Relaxed point defects in Mg2Cd3TeS4 (I-4m2)

Each is one defect in a periodic cell, named by the atoms that it adds and removes. Nearby atoms may have rearranged, and its site needn't be the most stable one. Unless it was free, the lattice is the bulk crystal's, which may come from another functional.

Na in place of one Cd atom (Cd26Mg18NaS36Te9, charge +1), relaxed in r2SCAN+rVV10:
90
Lattice="12.6327 0 0 0 12.6327 0 6.3163 6.3163 14.4531" pbc="T T T"
Cd 0.009 4.236 0.009
Cd 0.009 8.396 0.009
Cd 12.642 12.633 0.135
S 4.229 2.113 1.408
S 8.41 2.115 1.403
S 4.269 6.314 1.379
S 8.373 6.314 1.381
S 4.234 10.517 1.404
S 8.407 10.515 1.402
S 12.636 2.156 1.485
S 12.637 6.316 1.486
S 12.638 10.476 1.487
Mg 2.181 6.315 2.597
Mg 10.461 6.314 2.6
Mg 2.147 2.034 2.687
Mg 10.49 2.038 2.683
Mg 6.321 2.122 2.676
Mg 6.319 6.315 2.706
Mg 6.321 10.509 2.679
Mg 2.153 10.603 2.683
Mg 10.488 10.599 2.679
S 2.23 4.222 3.88
S 10.408 4.221 3.881
S 2.239 8.415 3.873
S 10.404 8.415 3.873
S 6.32 12.633 3.918
S 6.319 4.214 3.983
S 6.32 8.416 3.985
S 2.054 12.634 4.014
S 10.574 12.634 4.005
Cd 12.634 4.135 4.914
Cd 12.637 8.511 4.884
Cd 4.198 12.644 5.298
Cd 8.439 12.641 5.307
Cd 4.252 4.215 5.472
Cd 8.384 4.213 5.473
Cd 4.254 8.436 5.477
Cd 8.385 8.434 5.475
Na 12.615 12.685 5.784
Te 4.205 10.585 7.208
Te 8.454 10.579 7.212
Te 4.205 14.696 7.207
Te 8.448 14.698 7.209
Te 4.175 6.324 7.266
Te 8.474 6.322 7.266
Te 12.64 6.343 7.417
Te 12.647 9.503 7.467
Te 12.645 15.751 7.473
Cd 6.324 6.313 9.03
Cd 6.326 10.522 9.022
Cd 6.327 14.735 9.027
Cd 10.472 10.405 9.08
Cd 14.829 10.407 9.085
Cd 10.476 14.839 9.074
Cd 14.816 14.839 9.079
Cd 10.444 6.303 9.226
Cd 14.836 6.304 9.227
S 10.572 12.626 10.359
S 14.713 12.625 10.365
S 6.324 8.421 10.475
S 6.324 12.628 10.465
S 6.324 16.839 10.478
S 10.475 8.398 10.633
S 14.806 8.399 10.637
S 10.475 16.848 10.635
S 14.805 16.849 10.639
Mg 8.453 12.627 11.696
Mg 12.64 12.626 11.693
Mg 16.831 12.627 11.701
Mg 8.355 8.413 11.843
Mg 12.64 8.416 11.803
Mg 16.927 8.411 11.846
Mg 8.355 16.846 11.845
Mg 12.639 16.836 11.804
Mg 16.926 16.846 11.848
S 12.64 6.31 13.023
S 12.639 10.548 12.974
S 8.419 10.559 13.014
S 16.863 10.559 13.018
S 8.417 14.697 13.013
S 12.64 14.704 12.975
S 16.864 14.697 13.016
S 8.381 6.314 13.096
S 16.901 6.313 13.099
Cd 10.54 6.317 14.448
Cd 14.739 6.316 14.447
Cd 10.543 10.52 14.415
Cd 14.735 10.522 14.414
Cd 10.542 14.741 14.413
Cd 14.737 14.739 14.414

Na in place of one Cd atom (Cd53Mg36NaS72Te18, charge -1), relaxed in r2SCAN+rVV10:
180
Lattice="12.6327 12.6327 0 10.5272 2.1054 14.4531 16.8436 -8.4218 0" pbc="T T T"
Cd 16.843 -4.221 0.016
Cd 4.216 -0.002 0.016
Cd 8.425 -0.001 0.002
Cd 12.638 0.002 0.008
Cd 16.845 -0.004 -0.001
Cd 8.432 4.213 0.008
Cd 12.636 4.218 0.008
Cd 16.842 4.209 -0.001
Cd 25.258 4.21 0.014
Cd 29.474 4.211 0.042
Cd 12.629 8.433 0.018
S 8.44 -2.109 1.434
S 12.646 -2.099 1.445
S 16.847 -2.105 1.441
S 21.054 -2.098 1.442
S 4.259 2.14 1.392
S 8.44 2.105 1.436
S 12.638 2.109 1.44
S 16.84 2.102 1.437
S 21.04 2.105 1.431
S 25.222 2.07 1.393
S 8.429 6.312 1.446
S 12.632 6.319 1.444
S 16.832 6.31 1.441
S 21.037 6.317 1.43
S 25.219 6.352 1.393
S 16.89 10.489 1.392
S 16.844 -6.311 1.461
S 12.633 10.522 1.461
Mg 19.003 -6.314 2.675
Mg 10.54 -2.107 2.706
Mg 14.75 -2.118 2.721
Mg 18.947 -2.119 2.718
Mg 23.162 -2.104 2.707
Mg 6.332 2.106 2.699
Mg 10.537 2.109 2.707
Mg 14.74 2.108 2.706
Mg 18.943 2.105 2.703
Mg 23.146 2.106 2.696
Mg 27.32 2.107 2.677
Mg 10.534 6.334 2.723
Mg 14.73 6.334 2.722
Mg 18.938 6.32 2.703
Mg 23.144 6.317 2.696
Mg 27.319 6.319 2.677
Mg 14.791 10.527 2.677
Mg 18.965 10.527 2.698
S 27.191 4.213 3.836
S 14.919 12.634 3.834
S 14.753 -4.219 3.981
S 18.938 -4.22 3.98
S 23.162 -4.21 3.972
S 6.368 0 3.961
S 10.549 0.002 3.968
S 14.744 0.002 3.97
S 18.95 0 3.97
S 23.162 0.002 3.972
S 27.385 0.014 3.981
S 10.527 4.214 3.972
S 14.732 4.214 3.97
S 18.928 4.212 3.968
S 23.108 4.212 3.959
S 14.725 8.435 3.983
S 18.947 8.423 3.973
S 23.163 8.422 3.971
Na 29.478 4.225 5.09
Cd 21.044 -4.235 5.421
Cd 8.446 0.003 5.423
Cd 12.644 0 5.429
Cd 16.847 -0.019 5.427
Cd 21.058 -0.006 5.422
Cd 25.279 0.026 5.42
Cd 8.421 4.218 5.425
Cd 12.63 4.239 5.429
Cd 16.832 4.215 5.427
Cd 21.031 4.212 5.423
Cd 25.244 4.21 5.397
Cd 16.831 8.446 5.424
Cd 21.056 8.424 5.418
Cd 25.28 8.4 5.421
Cd 16.864 12.633 5.399
Cd 16.847 -4.335 5.497
Cd 12.632 8.559 5.498
Te 21.038 -6.331 7.24
Te 12.639 -2.113 7.228
Te 16.843 -2.139 7.219
Te 21.054 -2.117 7.228
Te 25.269 -2.094 7.227
Te 8.425 2.109 7.235
Te 12.633 2.117 7.227
Te 16.839 2.1 7.229
Te 21.055 2.102 7.232
Te 25.282 2.121 7.239
Te 29.475 2.268 7.243
Te 29.475 6.171 7.247
Te 16.837 6.324 7.23
Te 21.052 6.32 7.232
Te 25.28 6.302 7.236
Te 12.632 6.359 7.217
Te 16.827 10.541 7.241
Te 21.059 10.528 7.233
Cd 23.145 -6.316 9.037
Cd 14.748 -2.109 9.038
Cd 18.942 -2.108 9.036
Cd 23.163 -2.107 9.037
Cd 27.38 -2.11 9.037
Cd 10.529 2.104 9.042
Cd 14.736 2.104 9.042
Cd 18.948 2.11 9.035
Cd 23.176 2.106 9.033
Cd 27.42 2.082 9.035
Cd 31.531 2.08 9.037
Cd 14.725 6.31 9.036
Cd 18.945 6.322 9.036
Cd 23.174 6.315 9.032
Cd 27.414 6.332 9.037
Cd 31.534 6.33 9.037
Cd 18.937 10.534 9.032
Cd 23.166 10.527 9.039
S 23.168 -4.209 10.495
S 14.735 0.001 10.493
S 18.944 0.007 10.483
S 23.16 0 10.49
S 27.364 -0.016 10.5
S 10.532 4.207 10.495
S 14.739 4.207 10.496
S 18.952 4.215 10.488
S 23.157 4.211 10.491
S 27.358 4.208 10.493
S 31.59 4.207 10.494
S 14.741 8.401 10.5
S 18.96 8.427 10.486
S 23.159 8.42 10.487
S 27.36 8.434 10.504
S 31.594 8.433 10.498
S 18.955 12.634 10.496
S 23.162 12.632 10.494
Mg 21.051 0.012 11.744
Mg 29.474 4.207 11.732
Mg 16.85 8.419 11.739
Mg 29.479 8.413 11.741
Mg 21.06 -4.208 11.758
Mg 25.27 -4.216 11.767
Mg 12.632 0.002 11.768
Mg 16.844 0 11.755
Mg 25.264 -0.001 11.757
Mg 29.473 -0.005 11.753
Mg 12.634 4.205 11.769
Mg 16.848 4.211 11.757
Mg 21.057 4.213 11.756
Mg 25.268 4.21 11.75
Mg 33.682 4.209 11.75
Mg 21.06 8.421 11.754
Mg 25.258 8.42 11.758
Mg 21.056 12.635 11.765
S 21.043 -2.089 13
S 25.268 -2.104 13.02
S 29.473 -2.106 13.022
S 12.629 2.103 13.037
S 16.85 2.105 13.017
S 21.06 2.109 13.021
S 25.262 2.105 13.021
S 29.471 2.103 13.012
S 33.673 2.093 13.002
S 16.868 6.323 13.007
S 21.061 6.318 13.02
S 25.261 6.315 13.021
S 29.469 6.312 13.012
S 33.684 6.316 13.015
S 37.901 6.315 13.036
S 21.058 10.522 13.017
S 25.255 10.523 13.02
S 29.487 10.518 12.999
Cd 18.948 -2.106 14.448
Cd 23.147 -2.077 14.431
Cd 31.574 2.105 14.448
Cd 14.755 6.345 14.429
Cd 31.576 6.315 14.445
Cd 18.934 10.5 14.429
Cd 27.381 10.498 14.427

Ag in place of one Mg atom (AgCd27Mg17S36Te9, charge -1), relaxed in r2SCAN+rVV10:
90
Lattice="12.6327 0 0 0 12.6327 0 6.3163 6.3163 14.4531" pbc="T T T"
Cd 4.216 0.001 0.004
Cd 8.42 0.003 0.004
Cd 12.632 4.207 0.003
Cd 0.001 8.427 0.002
S 12.631 2.099 1.443
S 4.2 6.315 1.43
S 8.434 6.317 1.432
S 12.632 6.318 1.439
S 12.632 10.535 1.443
S 4.196 2.098 1.451
S 8.436 2.099 1.451
S 4.194 10.539 1.454
S 8.439 10.542 1.455
Mg 2.1 2.101 2.707
Mg 6.316 2.103 2.681
Mg 10.53 2.101 2.709
Mg 2.106 6.315 2.69
Mg 6.316 6.316 2.659
Mg 10.526 6.315 2.693
Mg 2.099 10.533 2.71
Mg 6.316 10.531 2.682
Mg 10.533 10.534 2.713
S 6.316 4.217 3.94
S 6.315 8.416 3.938
S 2.097 4.213 3.965
S 10.532 4.213 3.967
S 2.098 8.418 3.963
S 10.531 8.419 3.965
S 2.092 12.635 3.981
S 6.315 12.634 3.956
S 10.536 12.635 3.983
Cd 4.218 4.218 5.396
Cd 8.412 4.217 5.4
Cd 12.631 4.203 5.428
Cd 4.218 8.421 5.395
Cd 8.411 8.418 5.398
Cd 12.632 8.433 5.426
Cd 4.215 12.639 5.414
Cd 8.413 12.638 5.416
Cd 12.631 12.639 5.454
Te 4.215 6.319 7.214
Te 8.423 6.316 7.217
Te 12.634 6.318 7.225
Te 4.212 10.517 7.205
Te 8.424 10.515 7.206
Te 12.633 10.522 7.245
Te 4.208 14.757 7.207
Te 8.426 14.757 7.208
Te 12.629 14.751 7.25
Cd 6.317 6.316 9.033
Cd 10.527 6.307 9.036
Cd 14.745 6.315 9.035
Cd 6.317 10.537 9.023
Cd 6.316 14.729 9.02
Cd 10.515 10.55 9.055
Cd 14.751 10.559 9.056
Cd 10.515 14.695 9.063
Cd 14.751 14.704 9.057
S 6.317 8.425 10.48
S 10.523 8.411 10.473
S 14.745 8.417 10.473
S 6.315 12.634 10.479
S 10.426 12.622 10.456
S 14.838 12.631 10.454
S 6.316 16.84 10.48
S 10.523 16.84 10.476
S 14.745 16.846 10.474
Ag 12.633 12.648 11.744
Mg 8.427 8.425 11.751
Mg 12.634 8.417 11.754
Mg 16.839 8.429 11.751
Mg 8.408 12.628 11.762
Mg 16.855 12.633 11.762
Mg 8.427 16.835 11.752
Mg 12.635 16.849 11.757
Mg 16.839 16.838 11.752
S 8.422 6.314 13.013
S 12.634 6.317 13.02
S 16.845 6.317 13.012
S 8.416 10.516 13.03
S 16.849 10.52 13.03
S 8.419 14.742 13.03
S 16.849 14.746 13.03
S 12.634 10.44 13.051
S 12.636 14.832 13.062
Cd 6.317 6.317 14.448
Cd 10.556 10.521 14.435
Cd 14.71 10.523 14.437
Cd 10.554 14.746 14.441
Cd 14.716 14.749 14.444

Ag in place of one Mg atom (AgCd27Mg17S36Te9, charge +1), relaxed in r2SCAN+rVV10:
90
Lattice="12.6327 0 0 0 12.6327 0 6.3163 6.3163 14.4531" pbc="T T T"
Cd 0 0 0.001
Cd 8.423 0.003 0.004
Cd 12.623 4.202 0.012
Cd 12.633 8.43 0.014
Cd 4.211 12.633 0.004
S 4.21 2.106 1.435
S 8.429 2.109 1.434
S 12.635 2.096 1.448
S 4.213 6.317 1.421
S 8.42 6.318 1.418
S 12.632 6.316 1.436
S 4.208 10.527 1.438
S 8.427 10.528 1.434
S 12.631 10.536 1.448
Mg 2.112 2.1 2.688
Mg 6.32 2.108 2.669
Mg 10.527 2.101 2.688
Mg 2.11 6.31 2.67
Mg 6.318 6.32 2.664
Mg 10.521 6.315 2.671
Mg 2.106 10.526 2.689
Mg 6.319 10.529 2.672
Mg 10.524 10.526 2.691
S 6.326 4.213 3.943
S 6.316 8.426 3.949
S 2.114 4.209 3.96
S 10.54 4.212 3.957
S 2.094 8.414 3.957
S 10.519 8.416 3.961
S 2.114 12.629 3.984
S 6.319 12.636 3.959
S 10.524 12.63 3.981
Cd 4.229 4.217 5.372
Cd 8.433 4.223 5.366
Cd 12.646 4.215 5.389
Cd 4.204 8.415 5.363
Cd 8.413 8.423 5.387
Cd 12.621 8.424 5.388
Cd 4.23 12.63 5.401
Cd 8.411 12.647 5.4
Cd 12.637 12.635 5.403
Te 4.238 6.319 7.21
Te 8.403 6.314 7.214
Te 12.639 6.318 7.217
Te 4.221 10.503 7.222
Te 8.428 10.53 7.233
Te 12.637 10.52 7.235
Te 12.616 14.748 7.238
Te 4.206 14.752 7.225
Te 8.416 14.77 7.227
Cd 10.518 6.306 9.038
Cd 14.758 6.312 9.039
Cd 6.318 6.32 9.079
Cd 6.319 10.533 9.077
Cd 10.538 10.522 9.09
Cd 14.744 10.541 9.09
Cd 10.522 14.714 9.098
Cd 14.73 14.738 9.081
Cd 6.311 14.751 9.072
S 6.313 8.425 10.497
S 10.512 8.401 10.478
S 14.742 8.41 10.472
S 6.313 12.642 10.48
S 10.438 12.621 10.479
S 14.811 12.641 10.469
S 6.318 16.849 10.501
S 10.523 16.847 10.479
S 14.753 16.855 10.481
Mg 12.628 8.387 11.744
Mg 12.636 16.878 11.748
Mg 8.42 8.42 11.775
Mg 16.835 8.425 11.771
Mg 8.389 12.629 11.802
Ag 12.628 12.631 11.762
Mg 16.864 12.639 11.79
Mg 8.429 16.841 11.774
Mg 16.845 16.846 11.778
S 8.421 6.314 13.021
S 12.633 6.317 13.029
S 16.844 6.321 13.021
S 12.626 10.447 13.004
S 8.41 10.517 13.033
S 16.843 10.525 13.023
S 8.417 14.743 13.031
S 16.848 14.747 13.031
S 12.631 14.816 13.006
Cd 10.544 10.528 14.432
Cd 14.713 10.53 14.429
Cd 10.548 14.739 14.433
Cd 14.716 14.739 14.431

Ag in place of one Mg atom (AgCd27Mg17S36Te9, atomic moments summing to 0.7 μB), relaxed in r2SCAN+rVV10:
90
Lattice="12.6327 0 0 0 12.6327 0 6.3163 6.3163 14.4531" pbc="T T T"
Cd 8.423 0.001 0.004
Cd 12.628 4.201 0.014
Cd 12.631 8.428 0.013
Cd 0 12.631 0
Cd 4.212 12.631 0.004
S 4.204 2.101 1.443
S 8.432 2.105 1.439
S 12.633 2.094 1.449
S 4.207 6.314 1.426
S 8.426 6.317 1.423
S 12.632 6.315 1.439
S 4.203 10.53 1.446
S 8.431 10.531 1.442
S 12.631 10.535 1.449
Mg 2.106 2.097 2.703
Mg 6.319 2.104 2.677
Mg 10.528 2.1 2.701
Mg 2.108 6.311 2.685
Mg 6.317 6.318 2.666
Mg 10.523 6.314 2.685
Mg 2.103 10.527 2.703
Mg 6.318 10.529 2.681
Mg 10.527 10.528 2.704
S 6.322 4.213 3.944
S 6.316 8.421 3.948
S 2.105 4.208 3.965
S 10.535 4.21 3.964
S 2.096 8.416 3.963
S 10.527 8.417 3.965
S 2.102 12.629 3.987
S 6.318 12.634 3.961
S 10.529 12.631 3.985
Cd 4.223 4.222 5.387
Cd 8.423 4.224 5.389
Cd 12.637 4.209 5.415
Cd 4.209 8.415 5.385
Cd 8.416 8.421 5.396
Cd 12.628 8.42 5.416
Cd 4.222 12.633 5.41
Cd 8.413 12.64 5.412
Cd 12.632 12.632 5.436
Te 4.216 6.32 7.211
Te 8.419 6.32 7.213
Te 12.637 6.315 7.225
Te 4.218 10.511 7.216
Te 8.424 10.523 7.223
Te 12.639 10.518 7.245
Te 12.624 14.74 7.243
Te 4.208 14.755 7.215
Te 8.422 14.757 7.221
Cd 6.316 6.318 9.042
Cd 10.522 6.299 9.029
Cd 14.749 6.307 9.03
Cd 6.312 14.746 9.049
Cd 6.32 10.531 9.054
Cd 10.53 10.525 9.073
Cd 14.751 10.534 9.07
Cd 10.522 14.703 9.078
Cd 14.741 14.716 9.068
S 6.315 8.421 10.487
S 10.516 8.398 10.476
S 14.747 8.406 10.474
S 6.317 12.638 10.478
S 10.429 12.617 10.473
S 14.827 12.627 10.464
S 6.317 16.848 10.491
S 10.519 16.839 10.478
S 14.751 16.845 10.477
Mg 12.632 8.39 11.743
Ag 12.63 12.626 11.74
Mg 12.635 16.86 11.745
Mg 8.422 8.417 11.762
Mg 16.84 8.422 11.761
Mg 8.392 12.627 11.791
Mg 16.866 12.632 11.779
Mg 8.425 16.837 11.764
Mg 16.843 16.841 11.764
S 8.421 6.311 13.019
S 12.633 6.31 13.025
S 16.846 6.316 13.018
S 12.628 10.439 13.017
S 8.412 10.512 13.032
S 16.848 10.519 13.026
S 8.416 14.742 13.033
S 16.849 14.744 13.03
S 12.63 14.813 13.02
Cd 10.548 10.523 14.434
Cd 14.713 10.528 14.43
Cd 10.55 14.74 14.438
Cd 14.715 14.742 14.433

Cu in place of one Mg atom (Cd27CuMg17S36Te9, charge -1), relaxed in r2SCAN+rVV10:
90
Lattice="12.6327 0 0 0 12.6327 0 6.3163 6.3163 14.4531" pbc="T T T"
S 4.215 2.119 1.415
S 8.419 2.121 1.416
S 12.632 2.108 1.432
S 4.212 6.315 1.432
S 8.421 6.318 1.434
S 12.633 6.318 1.441
S 4.214 10.516 1.417
S 8.42 10.519 1.418
S 12.633 10.526 1.432
Mg 2.114 2.108 2.684
Mg 6.317 2.108 2.682
Mg 10.517 2.108 2.686
Mg 2.114 6.315 2.689
Mg 6.316 6.316 2.686
Mg 10.52 6.316 2.69
Mg 2.113 10.526 2.686
Mg 6.316 10.527 2.683
Mg 10.519 10.526 2.687
S 2.104 4.209 3.965
S 6.317 4.209 3.968
S 10.527 4.21 3.966
S 2.105 8.423 3.963
S 6.314 8.424 3.965
S 10.525 8.423 3.965
S 2.107 12.635 3.959
S 6.316 12.634 3.96
S 10.524 12.634 3.961
Cd 4.211 4.206 5.422
Cd 8.422 4.203 5.424
Cd 12.632 4.203 5.424
Cd 4.21 8.436 5.422
Cd 8.419 8.428 5.422
Cd 12.632 8.435 5.422
Cd 4.214 12.638 5.426
Cd 8.417 12.635 5.427
Cd 12.632 12.639 5.427
Te 4.206 6.32 7.226
Te 8.429 6.316 7.23
Te 12.636 6.318 7.222
Te 4.182 10.53 7.246
Te 8.446 10.526 7.243
Te 12.631 10.529 7.237
Te 4.183 14.744 7.244
Te 8.446 14.739 7.246
Te 12.631 14.744 7.241
Cd 6.315 6.316 9.038
Cd 6.314 10.542 9.032
Cd 6.314 14.725 9.03
Cd 10.54 6.308 9.05
Cd 14.733 6.315 9.05
Cd 10.549 10.592 9.097
Cd 14.712 10.601 9.101
Cd 10.549 14.656 9.101
Cd 14.714 14.663 9.1
S 6.317 8.425 10.486
S 10.53 8.422 10.479
S 14.737 8.427 10.48
S 6.315 12.634 10.502
S 6.317 16.84 10.486
S 10.53 16.831 10.481
S 14.738 16.836 10.48
S 10.609 12.625 10.575
S 14.653 12.633 10.579
Mg 8.463 12.629 11.738
Mg 16.8 12.633 11.741
Mg 8.431 8.427 11.752
Mg 16.836 8.432 11.752
Mg 12.634 8.47 11.771
Cu 12.631 12.648 11.753
Mg 8.431 16.832 11.752
Mg 12.634 16.797 11.77
Mg 16.837 16.835 11.753
S 12.634 10.613 12.93
S 12.635 14.657 12.936
S 8.424 6.314 13.012
S 12.635 6.317 12.993
S 16.844 6.317 13.011
S 8.427 10.525 13.021
S 16.84 10.529 13.021
S 8.429 14.734 13.021
S 16.839 14.738 13.022
Cd 6.317 6.317 14.446
Cd 10.543 6.317 14.446
Cd 14.727 6.32 14.446
Cd 6.317 10.535 14.439
Cd 10.595 10.55 14.391
Cd 14.672 10.553 14.394
Cd 6.319 14.732 14.438
Cd 10.595 14.717 14.396
Cd 14.674 14.72 14.399

Cu in place of one Mg atom (Cd27CuMg17S36Te9, charge +1), relaxed in r2SCAN+rVV10:
90
Lattice="12.6327 0 0 0 12.6327 0 6.3163 6.3163 14.4531" pbc="T T T"
Cd 0.001 0 -0.001
S 4.229 2.128 1.399
S 8.409 2.132 1.398
S 12.634 2.105 1.437
S 4.225 6.317 1.427
S 8.409 6.319 1.424
S 12.632 6.315 1.438
S 4.226 10.506 1.404
S 8.407 10.508 1.399
S 12.632 10.527 1.437
Mg 2.124 2.109 2.665
Mg 6.319 2.112 2.675
Mg 10.513 2.109 2.666
Mg 2.115 6.312 2.673
Mg 6.318 6.32 2.696
Mg 10.517 6.314 2.675
Mg 2.118 10.52 2.669
Mg 6.318 10.527 2.678
Mg 10.511 10.52 2.668
S 2.122 4.206 3.961
S 6.326 4.205 3.974
S 10.533 4.207 3.96
S 2.102 8.419 3.96
S 6.316 8.434 3.978
S 10.513 8.421 3.961
S 2.125 12.632 3.959
S 6.317 12.637 3.967
S 10.512 12.63 3.956
Cd 4.222 4.203 5.404
Cd 8.439 4.208 5.398
Cd 12.648 4.216 5.385
Cd 4.199 8.429 5.394
Cd 8.421 8.434 5.415
Cd 12.621 8.43 5.386
Cd 4.222 12.625 5.416
Cd 8.416 12.644 5.413
Cd 12.635 12.641 5.373
Te 4.229 6.319 7.225
Te 8.411 6.315 7.231
Te 12.638 6.319 7.217
Te 12.637 10.534 7.224
Te 12.612 14.742 7.23
Te 4.192 10.516 7.261
Te 8.449 10.541 7.268
Te 4.182 14.732 7.259
Te 8.443 14.749 7.261
Cd 14.747 6.311 9.048
Cd 6.318 6.319 9.081
Cd 10.529 6.307 9.05
Cd 6.318 10.534 9.073
Cd 10.57 10.555 9.119
Cd 14.706 10.573 9.126
Cd 6.312 14.747 9.067
Cd 10.555 14.678 9.131
Cd 14.696 14.707 9.113
S 6.314 8.426 10.498
S 10.518 8.411 10.483
S 14.735 8.417 10.478
S 6.314 12.641 10.492
S 6.32 16.847 10.502
S 10.531 16.837 10.483
S 14.748 16.847 10.488
S 10.608 12.619 10.598
S 14.642 12.642 10.586
Mg 8.421 8.42 11.772
Mg 12.628 8.431 11.753
Mg 16.836 8.425 11.767
Mg 8.431 12.628 11.778
Cu 12.63 12.63 11.774
Mg 16.824 12.639 11.768
Mg 8.431 16.84 11.77
Mg 12.637 16.832 11.758
Mg 16.846 16.846 11.775
S 12.626 10.605 12.893
S 12.63 14.656 12.896
S 8.423 6.313 13.019
S 12.634 6.317 13.003
S 16.844 6.322 13.019
S 8.418 10.524 13.022
S 16.836 10.532 13.011
S 8.425 14.736 13.02
S 16.842 14.74 13.02
Cd 10.536 6.316 14.447
Cd 14.733 6.32 14.446
Cd 18.94 10.529 14.45
Cd 10.57 10.557 14.396
Cd 14.688 10.56 14.392
Cd 10.574 14.711 14.397
Cd 14.69 14.712 14.394
Cd 6.318 14.736 14.451

Cu in place of one Mg atom (Cd27CuMg17S36Te9, atomic moments summing to 0.8 μB), relaxed in r2SCAN+rVV10:
90
Lattice="12.6327 0 0 0 12.6327 0 6.3163 6.3163 14.4531" pbc="T T T"
Cd 12.629 4.214 0
Cd 0 8.421 -0.001
S 4.227 2.129 1.402
S 8.408 2.132 1.398
S 12.633 2.106 1.436
S 4.225 6.317 1.428
S 8.409 6.319 1.426
S 12.632 6.318 1.441
S 4.225 10.507 1.405
S 8.406 10.507 1.4
S 12.631 10.529 1.437
Mg 2.121 2.109 2.676
Mg 6.318 2.109 2.687
Mg 10.512 2.109 2.676
Mg 2.115 6.316 2.688
Mg 6.317 6.319 2.71
Mg 10.516 6.316 2.689
Mg 2.118 10.523 2.679
Mg 6.317 10.526 2.689
Mg 10.511 10.522 2.678
S 2.113 4.207 3.962
S 6.322 4.204 3.98
S 10.527 4.207 3.963
S 2.105 8.425 3.964
S 6.315 8.433 3.982
S 10.519 8.424 3.964
S 2.119 12.634 3.957
S 6.316 12.635 3.968
S 10.514 12.632 3.954
Cd 4.212 4.205 5.424
Cd 8.434 4.201 5.428
Cd 12.638 4.207 5.412
Cd 4.201 8.44 5.425
Cd 8.425 8.433 5.431
Cd 12.626 8.433 5.414
Cd 4.216 12.636 5.43
Cd 8.419 12.634 5.427
Cd 12.632 12.638 5.4
Te 4.215 6.322 7.224
Te 8.422 6.317 7.229
Te 12.635 6.32 7.218
Te 12.634 10.542 7.232
Te 12.629 14.729 7.235
Te 4.183 10.541 7.263
Te 8.447 10.538 7.264
Te 4.184 14.732 7.259
Te 8.451 14.727 7.262
Cd 6.316 6.318 9.045
Cd 10.534 6.308 9.034
Cd 14.738 6.312 9.034
Cd 6.315 10.532 9.045
Cd 6.316 14.741 9.043
Cd 10.563 10.566 9.098
Cd 14.704 10.571 9.097
Cd 10.562 14.68 9.101
Cd 14.705 14.693 9.093
S 6.316 8.424 10.489
S 10.521 8.415 10.48
S 14.741 8.419 10.479
S 6.316 12.636 10.492
S 6.319 16.846 10.492
S 10.526 16.836 10.481
S 14.745 16.842 10.482
S 10.599 12.626 10.607
S 14.657 12.634 10.597
Mg 12.631 8.428 11.74
Mg 12.635 16.833 11.741
Mg 8.422 8.42 11.757
Mg 16.841 8.423 11.755
Mg 8.427 12.631 11.772
Cu 12.63 12.632 11.759
Mg 16.832 12.634 11.762
Mg 8.427 16.842 11.757
Mg 16.845 16.845 11.758
S 12.629 10.597 12.893
S 12.63 14.664 12.895
S 8.423 6.315 13.017
S 12.633 6.315 13.004
S 16.845 6.319 13.016
S 8.419 10.521 13.02
S 16.842 10.526 13.015
S 8.423 14.741 13.02
S 16.844 14.741 13.017
Cd 10.534 6.317 14.447
Cd 14.733 6.319 14.445
Cd 10.571 10.556 14.395
Cd 14.691 10.56 14.392
Cd 10.574 14.713 14.396
Cd 14.693 14.713 14.392
Cd 6.317 6.317 14.45

Tl in place of one Cd atom (Cd26Mg18S36Te9Tl, charge +1), loosely relaxed in r2SCAN+rVV10:
90
Lattice="12.6327 0 0 0 12.6327 0 6.3163 6.3163 14.4531" pbc="T T T"
Cd 4.209 4.199 0
Cd 8.425 4.199 0
Cd 4.209 8.435 0
Cd 8.425 8.435 0
S 4.202 2.092 1.447
S 8.433 2.093 1.447
S 12.632 2.102 1.432
S 4.223 6.317 1.416
S 8.409 6.317 1.416
S 12.631 6.318 1.433
S 4.202 10.541 1.447
S 8.433 10.541 1.447
S 12.633 10.532 1.433
Mg 2.094 2.113 2.689
Mg 6.317 2.11 2.69
Mg 10.539 2.112 2.691
Mg 2.121 6.317 2.657
Mg 6.316 6.315 2.689
Mg 10.509 6.317 2.659
Mg 2.095 10.52 2.69
Mg 6.318 10.523 2.691
Mg 10.539 10.519 2.691
S 2.122 4.22 3.945
S 10.505 4.22 3.947
S 2.124 8.413 3.946
S 10.506 8.413 3.947
S 6.315 4.211 3.959
S 6.317 8.421 3.958
S 2.068 12.633 4.01
S 6.318 12.633 3.958
S 10.568 12.633 4.011
Cd 12.63 4.32 5.306
Cd 12.632 8.319 5.306
Cd 4.22 4.225 5.41
Cd 8.408 4.227 5.414
Cd 4.223 8.412 5.41
Cd 8.41 8.411 5.415
Cd 4.24 12.637 5.426
Cd 8.399 12.636 5.425
Tl 12.636 12.634 5.606
Te 4.218 6.318 7.221
Te 8.416 6.319 7.228
Te 12.633 6.318 7.236
Te 12.632 10.359 7.243
Te 4.212 10.523 7.215
Te 8.418 10.524 7.218
Te 4.209 14.747 7.218
Te 8.416 14.746 7.219
Te 12.631 14.912 7.248
Cd 6.315 6.315 9.042
Cd 10.509 6.315 9.037
Cd 14.761 6.313 9.034
Cd 6.314 10.527 9.039
Cd 6.312 14.737 9.04
Cd 10.475 10.531 9.065
Cd 14.79 10.528 9.063
Cd 10.474 14.732 9.066
Cd 14.787 14.73 9.066
S 6.316 8.423 10.481
S 10.53 8.42 10.481
S 14.735 8.417 10.48
S 6.315 12.632 10.482
S 10.537 12.632 10.488
S 14.728 12.629 10.486
S 6.315 16.841 10.481
S 10.53 16.844 10.482
S 14.735 16.843 10.481
Mg 8.418 8.42 11.752
Mg 12.633 8.417 11.757
Mg 16.846 8.42 11.752
Mg 8.417 12.631 11.76
Mg 12.633 12.63 11.781
Mg 16.847 12.63 11.759
Mg 8.418 16.843 11.753
Mg 12.633 16.842 11.758
Mg 16.846 16.842 11.753
S 8.422 6.315 13.008
S 12.633 6.314 13.013
S 16.842 6.315 13.008
S 8.424 10.524 13.013
S 12.634 10.516 13.019
S 16.842 10.523 13.012
S 8.424 14.739 13.013
S 12.633 14.744 13.019
S 16.842 14.738 13.012
Cd 6.315 6.317 14.436
Cd 10.526 6.317 14.443
Cd 14.739 6.317 14.443
Cd 6.316 10.529 14.444
Cd 6.316 14.738 14.444
